Relaxed structures from a DFT study of the fcc Rh(111) / 3.6 F atoms per nm² / fcc Rh(111) junction

They can include metastable forms and reference structures, such as a clean host or a free molecule. Learned potentials proposed many of the starting structures, and made any amorphous part.

The stack (F2Rh89), relaxed in r2SCAN under constraints:
91
Lattice="8.0627 0 0 -4.0313 6.9825 0 0 0 33" pbc="T T F"
Rh 0 1.552 6.5
Rh 2.688 1.552 6.5
Rh 5.375 1.552 6.5
Rh -1.344 3.879 6.5
Rh 1.344 3.879 6.5
Rh 4.031 3.879 6.5
Rh -2.688 6.207 6.5
Rh 0 6.207 6.5
Rh 2.688 6.207 6.5
Rh 1.344 0.776 8.694
Rh 4.031 0.776 8.694
Rh 6.719 0.776 8.694
Rh 0 3.103 8.694
Rh 2.688 3.103 8.694
Rh 5.375 3.103 8.694
Rh -1.344 5.431 8.694
Rh 1.344 5.431 8.694
Rh 4.031 5.431 8.694
Rh 0 0.001 10.86
Rh 2.687 0.002 10.855
Rh 5.375 0.001 10.854
Rh -1.342 2.329 10.857
Rh 1.342 2.329 10.861
Rh 4.03 2.329 10.855
Rh 0.001 4.654 10.857
Rh 2.687 4.656 10.86
Rh 5.372 4.658 10.862
Rh 0.001 1.554 13.088
Rh 2.688 1.552 13.083
Rh 5.377 1.573 13.052
Rh -1.337 3.875 13.083
Rh 1.342 3.875 13.088
Rh 4.036 3.873 13.06
Rh -2.68 6.206 13.06
Rh -0.017 6.193 13.053
Rh 2.697 6.201 13.072
Rh 1.369 6.969 15.122
Rh 1.366 2.314 15.301
Rh 4.036 2.342 15.261
Rh 6.715 2.32 15.298
Rh -2.674 4.648 15.291
Rh 2.712 4.649 15.269
Rh 0.005 4.66 15.3
Rh -4.013 6.965 15.27
Rh -1.354 6.97 15.261
F 4.876 0.284 17.107
Rh 1.271 0.731 17.511
Rh 6.87 0.784 17.525
Rh 0.002 3.098 17.516
Rh 5.415 3.122 17.505
Rh 2.686 3.185 17.509
Rh 1.411 5.293 17.525
Rh -1.342 5.384 17.506
Rh 4.065 5.41 17.506
F 3.25 1.228 17.93
Rh 6.719 2.306 19.737
Rh -2.667 4.639 19.743
Rh 0.016 4.659 19.736
Rh 1.34 2.325 19.766
Rh 4.069 2.345 19.824
Rh 2.712 4.648 19.768
Rh -1.346 6.935 19.822
Rh -4.017 6.959 19.767
Rh 1.38 6.958 19.809
Rh 0.02 1.538 21.958
Rh 2.703 1.54 21.969
Rh 5.401 1.536 21.963
Rh -1.318 3.862 21.955
Rh 1.364 3.865 21.957
Rh 4.056 3.859 21.962
Rh -2.659 6.193 21.962
Rh 0.024 6.188 21.963
Rh 2.718 6.187 21.979
Rh 1.366 0.76 24.134
Rh 4.053 0.76 24.134
Rh 6.741 0.76 24.134
Rh 0.022 3.088 24.134
Rh 2.709 3.088 24.134
Rh 5.397 3.088 24.134
Rh -1.322 5.415 24.134
Rh 1.366 5.415 24.134
Rh 4.053 5.415 24.134
Rh -1.322 2.312 26.328
Rh 1.366 2.312 26.328
Rh 4.053 2.312 26.328
Rh -2.666 4.639 26.328
Rh 0.022 4.639 26.328
Rh 2.709 4.639 26.328
Rh -4.01 6.967 26.328
Rh -1.322 6.967 26.328
Rh 1.366 6.967 26.328

The stack (F2Rh89), relaxed in r2SCAN under constraints:
91
Lattice="8.0627 0 0 -4.0313 6.9825 0 0 0 33" pbc="T T F"
Rh 0 1.552 6.5
Rh 2.688 1.552 6.5
Rh 5.375 1.552 6.5
Rh -1.344 3.879 6.5
Rh 1.344 3.879 6.5
Rh 4.031 3.879 6.5
Rh -2.688 6.207 6.5
Rh 0 6.207 6.5
Rh 2.688 6.207 6.5
Rh 1.344 0.776 8.694
Rh 4.031 0.776 8.694
Rh 6.719 0.776 8.694
Rh 0 3.103 8.694
Rh 2.688 3.103 8.694
Rh 5.375 3.103 8.694
Rh -1.344 5.431 8.694
Rh 1.344 5.431 8.694
Rh 4.031 5.431 8.694
Rh 2.688 -0.001 10.863
Rh 5.374 -0.001 10.863
Rh 1.347 2.327 10.856
Rh 4.031 2.327 10.869
Rh 6.716 2.327 10.856
Rh 0 4.656 10.864
Rh 2.69 4.653 10.858
Rh 5.373 4.653 10.858
Rh -4.031 6.981 10.851
Rh 0 1.573 13.036
Rh 2.687 1.539 13.071
Rh 5.375 1.539 13.071
Rh -1.344 3.878 13.062
Rh 1.344 3.878 13.062
Rh 4.031 3.869 13.08
Rh -2.677 6.193 13.06
Rh 0 6.2 13.074
Rh 2.677 6.193 13.06
Rh 0 0.019 15.121
Rh 1.362 2.324 15.257
Rh 4.031 2.303 15.311
Rh 6.701 2.324 15.257
Rh 0 4.626 15.301
Rh 2.695 4.639 15.289
Rh 5.368 4.639 15.289
Rh -1.347 6.968 15.324
Rh 1.347 6.968 15.324
F 0 0.532 17.138
Rh 2.714 1.497 17.522
Rh 5.348 1.497 17.522
Rh 4.031 3.818 17.509
Rh -1.441 3.892 17.473
Rh 1.441 3.892 17.472
Rh 0 6.162 17.537
Rh -2.594 6.087 17.572
Rh 2.594 6.087 17.572
F 0 2.471 17.922
Rh 2.683 3.008 19.74
Rh 5.379 3.008 19.74
Rh 1.366 0.668 19.81
Rh 4.031 0.69 19.751
Rh 6.696 0.668 19.81
Rh -1.336 5.336 19.773
Rh 1.335 5.336 19.773
Rh 4.031 5.348 19.762
Rh 0 2.971 19.935
Rh 0 1.425 22.016
Rh 2.69 1.454 21.992
Rh 5.372 1.454 21.992
Rh -1.347 3.78 21.999
Rh 1.347 3.78 21.999
Rh 4.031 3.776 21.988
Rh -2.686 6.097 21.996
Rh 0 6.105 21.986
Rh 2.686 6.097 21.996
Rh 1.344 2.226 24.159
Rh 4.031 2.226 24.159
Rh 6.719 2.226 24.159
Rh 0 4.554 24.159
Rh 2.687 4.554 24.159
Rh 5.375 4.554 24.159
Rh -1.344 6.881 24.159
Rh 1.344 6.881 24.159
Rh 4.031 6.881 24.159
Rh 1.344 0.674 26.354
Rh 4.031 0.674 26.354
Rh 6.719 0.674 26.354
Rh 0 3.002 26.354
Rh 2.687 3.002 26.354
Rh 5.375 3.002 26.354
Rh -1.344 5.329 26.354
Rh 1.344 5.329 26.354
Rh 4.031 5.329 26.354

The stack (F2Rh89), relaxed in r2SCAN under constraints:
91
Lattice="8.0627 0 0 -4.0313 6.9825 0 0 0 33" pbc="T T F"
Rh 0 1.552 6.5
Rh 2.688 1.552 6.5
Rh 5.375 1.552 6.5
Rh -1.344 3.879 6.5
Rh 1.344 3.879 6.5
Rh 4.031 3.879 6.5
Rh -2.688 6.207 6.5
Rh 0 6.207 6.5
Rh 2.688 6.207 6.5
Rh 1.344 0.776 8.694
Rh 4.031 0.776 8.694
Rh 6.719 0.776 8.694
Rh 0 3.103 8.694
Rh 2.688 3.103 8.694
Rh 5.375 3.103 8.694
Rh -1.344 5.431 8.694
Rh 1.344 5.431 8.694
Rh 4.031 5.431 8.694
Rh 0.001 0.002 10.856
Rh 2.685 0.002 10.861
Rh 5.373 0.001 10.855
Rh 1.344 2.326 10.857
Rh 4.03 2.329 10.86
Rh 6.715 2.331 10.861
Rh -2.688 4.656 10.86
Rh -0.001 4.657 10.856
Rh 2.687 4.656 10.854
Rh 0.005 1.548 13.084
Rh 2.685 1.547 13.087
Rh 5.38 1.547 13.059
Rh -1.337 3.878 13.059
Rh 1.327 3.867 13.056
Rh 4.036 3.876 13.076
Rh -2.687 6.21 13.086
Rh -0.001 6.207 13.083
Rh 2.689 6.227 13.056
Rh 2.71 4.644 15.134
Rh 5.378 0.012 15.263
Rh -1.333 2.322 15.291
Rh 1.349 2.335 15.3
Rh 4.056 2.324 15.265
Rh -2.67 4.637 15.266
Rh -0.009 4.646 15.264
Rh -1.321 6.969 15.297
Rh 4.026 6.974 15.298
F 2.169 4.95 17.131
Rh 1.351 0.767 17.498
Rh 6.761 0.793 17.494
Rh 4.034 0.863 17.483
Rh 2.752 2.969 17.51
Rh 0.004 3.056 17.494
Rh 5.41 3.082 17.498
Rh -1.419 5.38 17.486
Rh 4.178 5.439 17.51
F 0.543 5.895 17.988
Rh 1.371 2.317 19.737
Rh -4.012 6.957 19.737
Rh 5.45 0 19.836
Rh -1.316 2.306 19.752
Rh 4.064 2.309 19.766
Rh -2.659 4.628 19.766
Rh 0.03 4.583 19.836
Rh 2.734 4.624 19.823
Rh -1.34 6.975 19.775
Rh 1.359 0.762 21.975
Rh 4.046 0.759 21.975
Rh 6.734 0.755 21.974
Rh 0.02 3.091 21.974
Rh 2.708 3.079 21.978
Rh 5.396 3.086 21.972
Rh -1.327 5.419 21.976
Rh 1.366 5.412 21.982
Rh 4.057 5.418 21.978
Rh 0.022 1.534 24.14
Rh 2.709 1.534 24.14
Rh 5.397 1.534 24.14
Rh -1.322 3.861 24.14
Rh 1.366 3.861 24.14
Rh 4.053 3.861 24.14
Rh -2.666 6.188 24.14
Rh 0.022 6.188 24.14
Rh 2.709 6.188 24.14
Rh -1.322 2.309 26.334
Rh 1.366 2.309 26.334
Rh 4.053 2.309 26.334
Rh -2.666 4.637 26.334
Rh 0.022 4.637 26.334
Rh 2.709 4.637 26.334
Rh -4.01 6.964 26.334
Rh -1.322 6.964 26.334
Rh 1.366 6.964 26.334

The stack (F2Rh87), relaxed in r2SCAN under constraints:
89
Lattice="8.0627 0 0 -4.0313 6.9825 0 0 0 33" pbc="T T F"
Rh 0 1.552 6.5
Rh 2.688 1.552 6.5
Rh 5.375 1.552 6.5
Rh -1.344 3.879 6.5
Rh 1.344 3.879 6.5
Rh 4.031 3.879 6.5
Rh -2.688 6.207 6.5
Rh 0 6.207 6.5
Rh 2.688 6.207 6.5
Rh 1.344 0.776 8.694
Rh 4.031 0.776 8.694
Rh 6.719 0.776 8.694
Rh 0 3.103 8.694
Rh 2.688 3.103 8.694
Rh 5.375 3.103 8.694
Rh -1.344 5.431 8.694
Rh 1.344 5.431 8.694
Rh 4.031 5.431 8.694
Rh -1.344 2.333 10.849
Rh 1.343 6.98 10.841
Rh 4.032 6.98 10.841
Rh 1.349 2.328 10.876
Rh 4.026 2.328 10.876
Rh 0.002 4.654 10.856
Rh 2.688 4.653 10.851
Rh 5.373 4.654 10.856
Rh -1.344 6.98 10.867
Rh -0.006 1.566 13.033
Rh 5.381 1.566 13.034
Rh -2.677 6.223 13.049
Rh -0.011 6.223 13.049
Rh 2.688 6.199 13.014
Rh 2.687 1.552 13.069
Rh -1.344 3.892 13.08
Rh 1.359 3.859 13.089
Rh 4.016 3.859 13.089
Rh -1.344 2.383 15.227
Rh -2.675 4.679 15.227
Rh -0.012 4.679 15.227
Rh 2.688 4.694 15.222
Rh 1.372 6.97 15.172
Rh 4.004 6.971 15.172
F 1.531 1.305 15.367
F 3.845 1.305 15.369
Rh 1.371 0.872 17.444
Rh 4.004 0.872 17.444
Rh 6.719 0.865 17.38
Rh -0.007 3.177 17.387
Rh 2.688 3.208 17.44
Rh 5.383 3.177 17.387
Rh -1.344 5.501 17.37
Rh 1.328 5.476 17.382
Rh 4.048 5.476 17.382
Rh -0.003 1.621 19.589
Rh 2.688 1.633 19.606
Rh 5.378 1.621 19.589
Rh -1.344 3.961 19.592
Rh 1.341 3.957 19.597
Rh 4.034 3.957 19.597
Rh -2.689 6.294 19.573
Rh 0.001 6.294 19.573
Rh 2.688 6.28 19.582
Rh 0 0.07 21.797
Rh 2.688 0.066 21.796
Rh 5.375 0.07 21.797
Rh -1.344 2.4 21.777
Rh 1.344 2.397 21.798
Rh 4.032 2.397 21.798
Rh -2.689 4.723 21.776
Rh 0.002 4.722 21.776
Rh 2.688 4.728 21.802
Rh 1.344 0.847 23.963
Rh 4.031 0.847 23.963
Rh 6.719 0.847 23.963
Rh 0 3.174 23.963
Rh 2.688 3.174 23.963
Rh 5.375 3.174 23.963
Rh -1.344 5.502 23.963
Rh 1.344 5.502 23.963
Rh 4.031 5.502 23.963
Rh 0 1.623 26.158
Rh 2.688 1.623 26.158
Rh 5.375 1.623 26.158
Rh -1.344 3.95 26.158
Rh 1.344 3.95 26.158
Rh 4.031 3.95 26.158
Rh -2.687 6.278 26.158
Rh 0 6.278 26.158
Rh 2.688 6.278 26.158

The stack (F2Rh86), relaxed in r2SCAN under constraints:
88
Lattice="8.0627 0 0 -4.0313 6.9825 0 0 0 33" pbc="T T F"
Rh 0 1.552 6.5
Rh 2.688 1.552 6.5
Rh 5.375 1.552 6.5
Rh -1.344 3.879 6.5
Rh 1.344 3.879 6.5
Rh 4.031 3.879 6.5
Rh -2.688 6.207 6.5
Rh 0 6.207 6.5
Rh 2.688 6.207 6.5
Rh 1.344 0.776 8.694
Rh 4.031 0.776 8.694
Rh 6.719 0.776 8.694
Rh 0 3.103 8.694
Rh 2.688 3.103 8.694
Rh 5.375 3.103 8.694
Rh -1.344 5.431 8.694
Rh 1.344 5.431 8.694
Rh 4.031 5.431 8.694
Rh -1.341 2.329 10.854
Rh 1.343 2.334 10.862
Rh 4.028 2.327 10.851
Rh 0.001 4.652 10.867
Rh 2.688 4.657 10.873
Rh 5.372 4.653 10.858
Rh -1.345 6.981 10.851
Rh 1.341 6.981 10.856
Rh 4.029 6.98 10.856
Rh 0.011 1.542 13.054
Rh 2.691 1.541 13.069
Rh 5.374 1.549 13.055
Rh -1.354 3.889 13.09
Rh 1.343 3.877 13.054
Rh 4.048 3.871 13.066
Rh -2.675 6.208 13.072
Rh -0.01 6.208 13.078
Rh 2.691 6.215 13.059
Rh -1.314 2.304 15.242
Rh 2.689 0.007 15.274
Rh 1.363 2.315 15.277
Rh 4.019 2.312 15.265
Rh -2.676 4.689 15.267
Rh 0.008 4.666 15.299
Rh 2.711 4.665 15.272
Rh 1.332 6.972 15.275
Rh 4.03 6.982 15.254
F 2.786 0.162 17.365
Rh 6.689 0.756 17.365
Rh 5.404 2.971 17.362
Rh 0.001 3.073 17.37
Rh 2.694 3.108 17.369
F 5.054 5.194 17.371
Rh 1.403 5.425 17.374
Rh 2.689 0.009 19.449
Rh 5.349 0 19.469
Rh -1.317 2.319 19.505
Rh 1.359 2.316 19.477
Rh 4.018 2.308 19.473
Rh -2.686 4.696 19.48
Rh 0.004 4.666 19.464
Rh 2.717 4.667 19.496
Rh 4.031 6.981 19.487
Rh -1.33 5.44 21.648
Rh 1.357 0.783 21.654
Rh 4.04 0.782 21.653
Rh 6.728 0.774 21.688
Rh 0.009 3.11 21.685
Rh 2.695 3.109 21.684
Rh 5.385 3.125 21.663
Rh 1.353 5.428 21.685
Rh 4.038 5.44 21.672
Rh 0.01 1.554 23.836
Rh 2.698 1.554 23.836
Rh 5.385 1.554 23.836
Rh -1.334 3.881 23.836
Rh 1.354 3.881 23.836
Rh 4.042 3.881 23.836
Rh -2.677 6.209 23.836
Rh 0.01 6.209 23.836
Rh 2.698 6.209 23.836
Rh 0.01 0.002 26.031
Rh 2.698 0.002 26.031
Rh 5.385 0.002 26.031
Rh -1.334 2.33 26.031
Rh 1.354 2.33 26.031
Rh 4.042 2.33 26.031
Rh -2.677 4.657 26.031
Rh 0.01 4.657 26.031
Rh 2.698 4.657 26.031

One of the parted halves (F2Rh44), relaxed in r2SCAN with the first 18 atoms held:
46
Lattice="8.0627 0 0 -4.0313 6.9825 0 0 0 33" pbc="T T F"
Rh 2.637 0.036 24.137
Rh 5.325 0.036 24.137
Rh 8.012 0.036 24.137
Rh 1.293 2.363 24.137
Rh 3.981 2.363 24.137
Rh 6.668 2.363 24.137
Rh -0.051 4.691 24.137
Rh 2.637 4.691 24.137
Rh 5.325 4.691 24.137
Rh -0.051 1.587 26.332
Rh 2.637 1.587 26.332
Rh 5.325 1.587 26.332
Rh -1.394 3.915 26.332
Rh 1.293 3.915 26.332
Rh 3.981 3.915 26.332
Rh -2.738 6.242 26.332
Rh -0.051 6.242 26.332
Rh 2.637 6.242 26.332
F 1.167 5.518 16.214
F 4.112 5.526 16.206
Rh 2.634 0.058 17.632
Rh 5.317 0.075 17.604
Rh 8.016 0.074 17.606
Rh 6.665 2.358 17.638
Rh -0.085 4.642 17.611
Rh 5.352 4.645 17.611
Rh 1.294 2.331 17.661
Rh 3.975 2.331 17.661
Rh -1.397 3.91 19.732
Rh 3.956 3.924 19.75
Rh 2.635 6.201 19.749
Rh -0.062 1.555 19.752
Rh 2.634 1.588 19.778
Rh 5.331 1.556 19.753
Rh 1.313 3.924 19.751
Rh -2.749 6.222 19.784
Rh -0.045 6.222 19.782
Rh 2.635 3.14 21.948
Rh -1.396 5.452 21.946
Rh 1.284 0.816 21.953
Rh 3.988 0.815 21.953
Rh 6.667 0.83 21.958
Rh -0.048 3.143 21.984
Rh 5.32 3.143 21.983
Rh 1.294 5.466 21.955
Rh 3.977 5.466 21.955

One of the parted halves (F2Rh53), relaxed in r2SCAN with the first 18 atoms held:
55
Lattice="8.0627 0 0 -4.0313 6.9825 0 0 0 33" pbc="T T F"
Rh 0 1.552 6.5
Rh 2.688 1.552 6.5
Rh 5.375 1.552 6.5
Rh -1.344 3.879 6.5
Rh 1.344 3.879 6.5
Rh 4.031 3.879 6.5
Rh -2.688 6.207 6.5
Rh 0 6.207 6.5
Rh 2.688 6.207 6.5
Rh 1.344 0.776 8.694
Rh 4.031 0.776 8.694
Rh 6.719 0.776 8.694
Rh 0 3.103 8.694
Rh 2.688 3.103 8.694
Rh 5.375 3.103 8.694
Rh -1.344 5.431 8.694
Rh 1.344 5.431 8.694
Rh 4.031 5.431 8.694
Rh 5.375 0 10.86
Rh 8.054 0.003 10.862
Rh -1.344 2.326 10.868
Rh 1.336 2.332 10.862
Rh 4.035 2.329 10.861
Rh 5.375 4.65 10.862
Rh -0.001 4.654 10.861
Rh 2.686 4.655 10.862
Rh -1.344 6.981 10.888
Rh 2.684 1.559 13.049
Rh -2.695 6.206 13.049
Rh 0.013 1.544 13.09
Rh 5.366 1.546 13.085
Rh -1.344 3.889 13.084
Rh 1.344 3.882 13.077
Rh 4.029 3.88 13.084
Rh -0.015 6.216 13.082
Rh 2.686 6.204 13.077
Rh 6.727 0.76 15.236
Rh 0.017 3.104 15.235
Rh 5.37 3.107 15.241
Rh 1.345 0.774 15.302
Rh 4.048 0.757 15.272
Rh 2.685 3.129 15.269
Rh -1.319 5.425 15.272
Rh 1.375 5.413 15.272
Rh 4.008 5.419 15.27
Rh 0.044 0.004 17.411
Rh 5.344 0.029 17.418
Rh 1.362 2.292 17.408
Rh 4.053 2.322 17.362
Rh 6.694 2.342 17.389
Rh -2.669 4.639 17.362
Rh -0.04 4.665 17.417
Rh -1.339 6.979 17.388
F 1.203 3.787 18.837
F 2.697 6.373 18.833

One of the parted halves (Rh36), relaxed in r2SCAN with the first 18 atoms held:
36
Lattice="8.0627 0 0 -4.0313 6.9825 0 0 0 33" pbc="T T F"
Rh 2.637 0.036 24.137
Rh 5.325 0.036 24.137
Rh 8.012 0.036 24.137
Rh 1.293 2.363 24.137
Rh 3.981 2.363 24.137
Rh 6.668 2.363 24.137
Rh -0.051 4.691 24.137
Rh 2.637 4.691 24.137
Rh 5.325 4.691 24.137
Rh -0.051 1.587 26.332
Rh 2.637 1.587 26.332
Rh 5.325 1.587 26.332
Rh -1.394 3.915 26.332
Rh 1.293 3.915 26.332
Rh 3.981 3.915 26.332
Rh -2.738 6.242 26.332
Rh -0.051 6.242 26.332
Rh 2.637 6.242 26.332
Rh -0.052 1.585 19.826
Rh 2.636 1.586 19.825
Rh 5.324 1.585 19.825
Rh -1.395 3.913 19.825
Rh 1.293 3.913 19.826
Rh 3.98 3.913 19.825
Rh -2.738 6.241 19.826
Rh -0.052 6.24 19.825
Rh 2.636 6.24 19.825
Rh 1.293 0.811 21.988
Rh 3.98 0.811 21.988
Rh 6.667 0.811 21.988
Rh -0.051 3.139 21.988
Rh 2.636 3.139 21.988
Rh 5.324 3.139 21.988
Rh -1.395 5.466 21.988
Rh 1.293 5.466 21.988
Rh 3.98 5.466 21.988

One of the parted halves (F2Rh44), relaxed in r2SCAN with the first 18 atoms held:
46
Lattice="8.0627 0 0 -4.0313 6.9825 0 0 0 33" pbc="T T F"
Rh 2.637 0.036 24.137
Rh 5.325 0.036 24.137
Rh 8.012 0.036 24.137
Rh 1.293 2.363 24.137
Rh 3.981 2.363 24.137
Rh 6.668 2.363 24.137
Rh -0.051 4.691 24.137
Rh 2.637 4.691 24.137
Rh 5.325 4.691 24.137
Rh -0.051 1.587 26.332
Rh 2.637 1.587 26.332
Rh 5.325 1.587 26.332
Rh -1.394 3.915 26.332
Rh 1.293 3.915 26.332
Rh 3.981 3.915 26.332
Rh -2.738 6.242 26.332
Rh -0.051 6.242 26.332
Rh 2.637 6.242 26.332
F 2.648 2.998 16.213
F 1.174 5.547 16.206
Rh 2.615 0.024 17.63
Rh 5.347 0.079 17.613
Rh 1.254 2.333 17.598
Rh 4.037 2.358 17.607
Rh 6.672 2.365 17.64
Rh -0.094 4.677 17.602
Rh -0.026 0.045 17.661
Rh -2.715 4.707 17.66
Rh 5.326 1.587 19.729
Rh 1.326 3.932 19.748
Rh 3.959 3.928 19.747
Rh 2.638 6.213 19.747
Rh -0.032 1.607 19.753
Rh 2.647 1.602 19.782
Rh -1.365 3.92 19.755
Rh -2.741 6.238 19.779
Rh -0.032 6.242 19.784
Rh 3.993 0.82 21.947
Rh 3.98 5.467 21.948
Rh 1.286 0.817 21.952
Rh 6.666 0.806 21.984
Rh -0.066 3.131 21.957
Rh 2.636 3.142 21.955
Rh 5.318 3.14 21.983
Rh -1.393 5.459 21.952
Rh 1.295 5.465 21.955

One of the parted halves (FRh53), relaxed in r2SCAN with the first 18 atoms held:
54
Lattice="8.0627 0 0 -4.0313 6.9825 0 0 0 33" pbc="T T F"
Rh 0 1.552 6.5
Rh 2.688 1.552 6.5
Rh 5.375 1.552 6.5
Rh -1.344 3.879 6.5
Rh 1.344 3.879 6.5
Rh 4.031 3.879 6.5
Rh -2.688 6.207 6.5
Rh 0 6.207 6.5
Rh 2.688 6.207 6.5
Rh 1.344 0.776 8.694
Rh 4.031 0.776 8.694
Rh 6.719 0.776 8.694
Rh 0 3.103 8.694
Rh 2.688 3.103 8.694
Rh 5.375 3.103 8.694
Rh -1.344 5.431 8.694
Rh 1.344 5.431 8.694
Rh 4.031 5.431 8.694
Rh 2.687 -0.001 10.89
Rh 5.379 0 10.861
Rh 8.059 0 10.861
Rh -1.344 2.327 10.866
Rh 1.337 2.333 10.862
Rh 4.038 2.333 10.862
Rh -2.688 4.656 10.861
Rh 0 4.656 10.861
Rh 2.687 4.656 10.865
Rh 0.009 1.547 13.083
Rh 5.366 1.547 13.083
Rh 2.687 1.568 13.051
Rh -1.344 3.884 13.073
Rh 1.343 3.882 13.08
Rh 4.032 3.882 13.08
Rh -2.684 6.216 13.081
Rh -0.004 6.216 13.081
Rh 2.687 6.205 13.073
Rh 6.718 0.756 15.24
Rh 0.009 3.103 15.243
Rh 5.366 3.103 15.243
Rh -1.344 5.428 15.234
Rh 1.334 0.756 15.277
Rh 4.041 0.755 15.277
Rh 2.687 3.132 15.271
Rh 1.376 5.413 15.279
Rh 3.999 5.413 15.279
Rh 0.049 0.007 17.421
Rh 5.325 0.007 17.421
Rh -1.344 2.346 17.402
Rh 1.344 2.322 17.367
Rh 4.03 2.322 17.367
Rh -2.658 4.63 17.374
Rh -0.031 4.63 17.374
Rh -1.344 6.969 17.391
F 2.686 6.346 18.838

One of the parted halves (FRh36), relaxed in r2SCAN with the first 18 atoms held:
37
Lattice="8.0627 0 0 -4.0313 6.9825 0 0 0 33" pbc="T T F"
Rh 2.637 0.036 24.137
Rh 5.325 0.036 24.137
Rh 8.012 0.036 24.137
Rh 1.293 2.363 24.137
Rh 3.981 2.363 24.137
Rh 6.668 2.363 24.137
Rh -0.051 4.691 24.137
Rh 2.637 4.691 24.137
Rh 5.325 4.691 24.137
Rh -0.051 1.587 26.332
Rh 2.637 1.587 26.332
Rh 5.325 1.587 26.332
Rh -1.394 3.915 26.332
Rh 1.293 3.915 26.332
Rh 3.981 3.915 26.332
Rh -2.738 6.242 26.332
Rh -0.051 6.242 26.332
Rh 2.637 6.242 26.332
F 6.669 2.36 18.253
Rh -0.012 1.566 19.807
Rh 2.638 1.591 19.829
Rh 5.288 1.567 19.806
Rh 1.314 3.925 19.834
Rh 3.961 3.925 19.835
Rh -1.394 3.953 19.806
Rh -2.74 6.241 19.829
Rh -0.047 6.241 19.829
Rh 2.638 6.218 19.833
Rh 1.274 0.825 21.955
Rh 4.001 0.825 21.954
Rh 6.669 0.814 22
Rh -0.051 3.139 21.999
Rh 2.637 3.144 21.995
Rh 5.327 3.139 21.999
Rh -1.394 5.444 21.953
Rh 1.296 5.466 21.994
Rh 3.98 5.466 21.994

One of the parted halves (F2Rh44, net moment 0.7 μB), relaxed in r2SCAN with the first 18 atoms held:
46
Lattice="8.0627 0 0 -4.0313 6.9825 0 0 0 33" pbc="T T F"
Rh 2.637 0.036 24.137
Rh 5.325 0.036 24.137
Rh 8.012 0.036 24.137
Rh 1.293 2.363 24.137
Rh 3.981 2.363 24.137
Rh 6.668 2.363 24.137
Rh -0.051 4.691 24.137
Rh 2.637 4.691 24.137
Rh 5.325 4.691 24.137
Rh -0.051 1.587 26.332
Rh 2.637 1.587 26.332
Rh 5.325 1.587 26.332
Rh -1.394 3.915 26.332
Rh 1.293 3.915 26.332
Rh 3.981 3.915 26.332
Rh -2.738 6.242 26.332
Rh -0.051 6.242 26.332
Rh 2.637 6.242 26.332
F 2.647 3.018 16.218
F 1.18 5.545 16.204
Rh 2.615 0.024 17.628
Rh 8.034 0.043 17.647
Rh 5.339 0.084 17.6
Rh 1.251 2.327 17.589
Rh 4.037 2.346 17.595
Rh 6.673 2.364 17.632
Rh -0.099 4.674 17.593
Rh 5.343 4.704 17.647
Rh -0.03 1.603 19.748
Rh 5.323 1.583 19.725
Rh -1.367 3.922 19.749
Rh 1.322 3.929 19.738
Rh 3.962 3.926 19.74
Rh 2.639 6.215 19.737
Rh 2.643 1.599 19.778
Rh -2.741 6.238 19.777
Rh -0.036 6.238 19.778
Rh 3.994 0.819 21.945
Rh 3.977 5.466 21.945
Rh 1.287 0.817 21.954
Rh 6.667 0.806 21.976
Rh -0.065 3.131 21.953
Rh 2.636 3.143 21.95
Rh 5.32 3.14 21.975
Rh -1.393 5.46 21.953
Rh 1.296 5.464 21.95
